Relaxed surfaces of La3Bi2Se4Sr3 (P-3m1)

Miller indices refer to the conventional cell with roughly a = 4.5 Å, c = 21.9 Å. A slab's termination, or an adsorbate's site, needn't be the most stable one. Unless it was free, the lattice is the bulk crystal's, which may come from another functional.

A (01-14) slab (8 Bi, 12 La, 16 Se and 12 Sr atoms), relaxed in r2SCAN+rVV10:
48
Lattice="4.4911 0 0 0 26.9373 0 0 0 25.4388" pbc="T T F"
Bi 2.246 2.397 7.601
Bi 2.246 24.512 7.651
La 0 26.924 7.832
La 0 4.721 8.015
Se 2.246 6.931 8.048
Se 2.246 15.692 8.039
Se 2.246 20.081 8.001
Se 2.246 11.312 8.088
Sr 0 17.854 8.119
La 0 22.254 8.105
Sr 0 9.145 8.188
Sr 0 13.492 8.159
La 2.246 2.249 11.005
La 2.246 24.523 11.041
Bi 0 26.831 11.016
Sr 2.246 20.101 11.131
Se 0 22.307 11.087
Bi 0 4.619 11.16
La 2.246 6.953 11.19
Sr 2.246 11.328 11.214
Se 0 13.523 11.212
Sr 2.246 15.716 11.161
Se 0 17.917 11.161
Se 0 9.142 11.25
Se 2.246 20.153 14.227
Sr 0 22.348 14.224
Se 2.246 24.534 14.189
La 0 26.723 14.248
Bi 2.246 2.12 14.279
Sr 0 13.576 14.307
Se 2.246 15.759 14.278
Sr 0 17.961 14.277
La 0 4.49 14.434
Bi 2.246 6.845 14.423
La 0 9.153 14.397
Se 2.246 11.369 14.352
La 2.246 11.422 17.334
Sr 2.246 15.823 17.32
Sr 2.246 20.184 17.279
Sr 2.246 24.532 17.251
La 2.246 2.018 17.424
Se 0 13.595 17.437
Se 0 17.985 17.4
Se 0 22.364 17.351
Se 0 26.745 17.391
La 2.246 6.752 17.607
Bi 0 4.342 17.838
Bi 0 9.164 17.787

A (01-13) slab (12 Bi, 18 La, 24 Se and 18 Sr atoms), relaxed in r2SCAN+rVV10:
72
Lattice="8.9822 0 0 -2.2456 24.8942 0 0 0 25.9471" pbc="T T F"
Sr 0.002 10.284 8.01
Se 2.171 12.135 8.207
Se 6.814 12.133 8.19
Sr 4.494 14.068 8.533
Sr -0.002 14.232 8.619
Se 2.268 16.367 8.737
Se 6.714 16.361 8.779
Bi 2.245 20.752 8.931
Bi 6.737 20.75 8.941
La 0 18.468 9.085
La 4.491 18.459 9.089
La 0.001 23.094 9.447
La 4.49 23.093 9.447
Bi 0 0.575 9.578
Bi 4.491 0.579 9.582
La 2.24 2.804 10.258
La 6.741 2.804 10.259
Se -0.001 4.999 10.501
Se 4.491 4.96 10.517
Se 0.002 9.267 10.841
Sr 2.295 7.092 10.899
Sr 6.685 7.094 10.902
Se 4.487 9.251 11.046
Sr 2.308 11.512 11.225
Sr 6.673 11.511 11.219
Se -0.01 13.714 11.634
Se 4.498 13.729 11.593
Sr 2.244 15.878 11.837
Sr 6.738 15.876 11.868
Se -0.01 18.097 12.039
Se 4.501 18.097 12.045
La 2.246 20.308 12.287
La 6.737 20.301 12.302
Bi 0 22.586 12.584
Bi 4.492 22.585 12.585
La 0 0 12.974
La 4.491 0 12.974
Bi 2.245 2.309 13.362
Bi 6.737 2.309 13.363
La 0 4.594 13.645
La 4.491 4.587 13.66
Se 2.236 6.797 13.903
Se 6.746 6.797 13.908
Sr -0.001 9.018 14.079
Sr 4.493 9.016 14.11
Se 6.747 11.18 14.313
Se 2.238 11.165 14.354
Sr 0.063 13.383 14.728
Sr 4.429 13.383 14.722
Se 2.25 15.643 14.901
Sr 0.052 17.801 15.045
Sr 4.441 17.802 15.049
Se 6.735 15.627 15.106
Se 2.246 19.934 15.43
Se 6.738 19.896 15.446
La -0.004 22.09 15.688
La 4.496 22.09 15.689
Bi 2.246 24.315 16.365
Bi 6.737 24.319 16.369
La 2.247 1.801 16.5
La 6.736 1.8 16.501
La 2.246 6.435 16.859
La 6.737 6.426 16.862
Bi -0.001 4.144 17.007
Bi 4.492 4.143 17.016
Se 0.023 8.533 17.169
Se 4.469 8.527 17.21
Sr 6.739 10.662 17.328
Sr 2.242 10.827 17.414
Se 4.566 12.759 17.74
Se -0.078 12.762 17.757
Sr 6.735 14.611 17.938
